Relaxed crystal structures

TiMoTe4 (C2/m), relaxed in r2SCAN+D4:
{"group": "C2/m", "cell": {"a": 15.346, "b": 3.633, "c": 12.761, "beta": 113.47}, "sites": [["Mo", "4i", 0.2548, 0, 0.0959], ["Ti", "4i", 0.7528, 0, 0.3707], ["Te", "4i", 0.8901, 0, 0.1086], ["Te", "4i", 0.3741, 0, 0.3415], ["Te", "4i", 0.8714, 0, 0.6035], ["Te", "4i", 0.3641, 0, 0.856]]}

RhMoTe4 (C2/m), relaxed in r2SCAN+D4:
{"group": "C2/m", "cell": {"a": 14.018, "b": 3.646, "c": 13.535, "beta": 119.6}, "sites": [["Mo", "4i", 0.2609, 0, 0.0909], ["Rh", "4i", 0.7511, 0, 0.3674], ["Te", "4i", 0.9139, 0, 0.1197], ["Te", "4i", 0.3693, 0, 0.3327], ["Te", "4i", 0.863, 0, 0.5923], ["Te", "4i", 0.357, 0, 0.8544]]}

RhMoTe4 (Pmn21), relaxed in r2SCAN+D4:
{"group": "Pmn2_1", "cell": {"a": 3.851, "b": 12.489, "c": 12.952}, "sites": [["Mo", "2a", 0, 0.0512, 0.004], ["Mo", "2a", 0, 0.2719, 0.4959], ["Rh", "2a", 0, 0.5337, 0.0018], ["Rh", "2a", 0, 0.7551, 0.4943], ["Te", "2a", 0, 0.0663, 0.3987], ["Te", "2a", 0, 0.1895, 0.8551], ["Te", "2a", 0, 0.3435, 0.098], ["Te", "2a", 0, 0.4144, 0.6415], ["Te", "2a", 0, 0.5654, 0.3973], ["Te", "2a", 0, 0.6812, 0.8548], ["Te", "2a", 0, 0.8454, 0.1043], ["Te", "2a", 0, 0.9004, 0.6445]]}

Nb2Mo3Te10 (C2/m), relaxed in r2SCAN+D4:
{"group": "C2/m", "cell": {"a": 14.904, "b": 3.602, "c": 14.747, "beta": 95.17}, "sites": [["Mo", "2a", 0, 0, 0], ["Mo", "4i", 0.7806, 0, 0.5742], ["Nb", "4i", 0.4251, 0, 0.8268], ["Te", "4i", 0.6427, 0, 1.0133], ["Te", "4i", 0.0621, 0, 0.8229], ["Te", "4i", 0.4192, 0, 0.6298], ["Te", "4i", 0.8541, 0, 0.4145], ["Te", "4i", 0.2164, 0, 0.2325]]}

TiMo3Te8 (P-3m1), relaxed in r2SCAN+D4:
{"group": "P-3m1", "cell": {"a": 7.296, "c": 13.649}, "sites": [["Ti", "2c", 0, 0, 0.2409], ["Mo", "6i", 0.4664, 0.5336, 0.2476], ["Te", "2d", "1/3", "2/3", 0.3992], ["Te", "2d", "1/3", "2/3", 0.8501], ["Te", "6i", 0.1683, 0.8317, 0.1096], ["Te", "6i", 0.8312, 0.1688, 0.364]]}

V2Mo3Te10 (C2/m), relaxed in r2SCAN+D4:
{"group": "C2/m", "cell": {"a": 14.894, "b": 3.557, "c": 14.692, "beta": 96.34}, "sites": [["Mo", "2a", 0, 0, 0], ["Mo", "4i", 0.7814, 0, 0.5747], ["V", "4i", 0.4226, 0, 0.8223], ["Te", "4i", 0.6413, 0, 0.0219], ["Te", "4i", 0.0541, 0, 0.8245], ["Te", "4i", 0.4214, 0, 0.6336], ["Te", "4i", 0.8534, 0, 0.4143], ["Te", "4i", 0.213, 0, 0.2306]]}

V2Mo3Te10 (C2/m), relaxed in vdW-DF-cx:
{"group": "C2/m", "cell": {"a": 14.4, "b": 3.52, "c": 14.396, "beta": 94.86}, "sites": [["Mo", "2a", 0, 0, 0], ["Mo", "4i", 0.7808, 0, 0.5758], ["V", "4i", 0.4269, 0, 0.8277], ["Te", "4i", 0.6466, 0, 0.0178], ["Te", "4i", 0.0617, 0, 0.8216], ["Te", "4i", 0.4239, 0, 0.6353], ["Te", "4i", 0.8604, 0, 0.4129], ["Te", "4i", 0.2128, 0, 0.2278]]}

Ta2Mo3Te10 (C2/m), relaxed in r2SCAN+D4:
{"group": "C2/m", "cell": {"a": 14.948, "b": 3.614, "c": 14.774, "beta": 95.53}, "sites": [["Mo", "2a", 0, 0, 0], ["Mo", "4i", 0.7808, 0, 0.5741], ["Ta", "4i", 0.4241, 0, 0.8253], ["Te", "4i", 0.6424, 0, 0.0148], ["Te", "4i", 0.0603, 0, 0.8226], ["Te", "4i", 0.4193, 0, 0.6295], ["Te", "4i", 0.8531, 0, 0.4145], ["Te", "4i", 0.2159, 0, 0.2324]]}

MoSb3 (Cmce), relaxed in r2SCAN+D4:
{"group": "Cmce", "cell": {"a": 17.511, "b": 6.484, "c": 6.46}, "sites": [["Mo", "8d", 0.0816, 0, 0], ["Sb", "8f", 0, 0.1554, 0.3449], ["Sb", "16g", 0.1679, 0.3398, 0.1695]]}

TiMoTe4 (Pmn21), relaxed in r2SCAN+D4:
{"group": "Pmn2_1", "cell": {"a": 3.708, "b": 6.375, "c": 14.006}, "sites": [["Mo", "2a", 0, 0.5812, 0.5], ["Ti", "2a", 0, -0.0816, 0.0005], ["Te", "2a", 0, 0.9172, 0.6255], ["Te", "2a", 0, 0.5859, 0.1258], ["Te", "2a", 0, 0.2507, 0.8745], ["Te", "2a", 0, 0.2451, 0.3748]]}

HfMoTe4 (Pmn21), relaxed in r2SCAN+D4:
{"group": "Pmn2_1", "cell": {"a": 3.83, "b": 6.535, "c": 14.122}, "sites": [["Mo", "2a", 0, 0.5817, 0.5], ["Hf", "2a", 0, -0.0809, 0.0006], ["Te", "2a", 0, 0.91, 0.6281], ["Te", "2a", 0, 0.5765, 0.1249], ["Te", "2a", 0, 0.2603, 0.8749], ["Te", "2a", 0, 0.2525, 0.3729]]}

TaMoSbTe3 (Pmn21), relaxed in r2SCAN+D4:
{"group": "Pmn2_1", "cell": {"a": 3.445, "b": 6.591, "c": 13.506}, "sites": [["Mo", "2a", 0, 0.5685, 0.5], ["Ta", "2a", 0, 0.0654, 0.0113], ["Te", "2a", 0, 0.8178, 0.6611], ["Te", "2a", 0, 0.6708, 0.1117], ["Sb", "2a", 0, 0.3255, 0.8484], ["Te", "2a", 0, 0.1878, 0.403]]}

NbMoTe4 (Pmn21), relaxed in r2SCAN+D4:
{"group": "Pmn2_1", "cell": {"a": 3.551, "b": 6.551, "c": 13.545}, "sites": [["Mo", "2a", 0, 0.5775, 0.5], ["Nb", "2a", 0, 0.0614, 0.0136], ["Te", "2a", 0, 0.8338, 0.6599], ["Te", "2a", 0, 0.6641, 0.109], ["Te", "2a", 0, 0.3265, 0.8557], ["Te", "2a", 0, 0.1926, 0.4041]]}

TaMoTe4 (Pmma), relaxed in r2SCAN+D4:
{"group": "Pmma", "cell": {"a": 13.996, "b": 3.622, "c": 6.282}, "sites": [["Ta", "2e", 0.25, 0, 0.3473], ["Mo", "2f", 0.25, 0.5, 0.8266], ["Te", "4i", 0.1197, 0, 0.6744], ["Te", "4j", 0.1235, 0.5, 0.165]]}

TaMoTe4 (Pmn21), relaxed in r2SCAN+D4:
{"group": "Pmn2_1", "cell": {"a": 3.553, "b": 13.02, "c": 13.604}, "sites": [["Mo", "2a", 0, 0.2807, 0.5], ["Mo", "2a", 0, 0.0334, 0.0134], ["Ta", "2a", 0, 0.7858, 0.4998], ["Ta", "2a", 0, 0.5394, 0.0132], ["Te", "2a", 0, 0.4103, 0.6596], ["Te", "2a", 0, 0.9181, 0.6572], ["Te", "2a", 0, 0.3391, 0.1103], ["Te", "2a", 0, 0.8414, 0.1083], ["Te", "2a", 0, 0.163, 0.8539], ["Te", "2a", 0, 0.6722, 0.8557], ["Te", "2a", 0, 0.0884, 0.4045], ["Te", "2a", 0, 0.586, 0.4038]]}
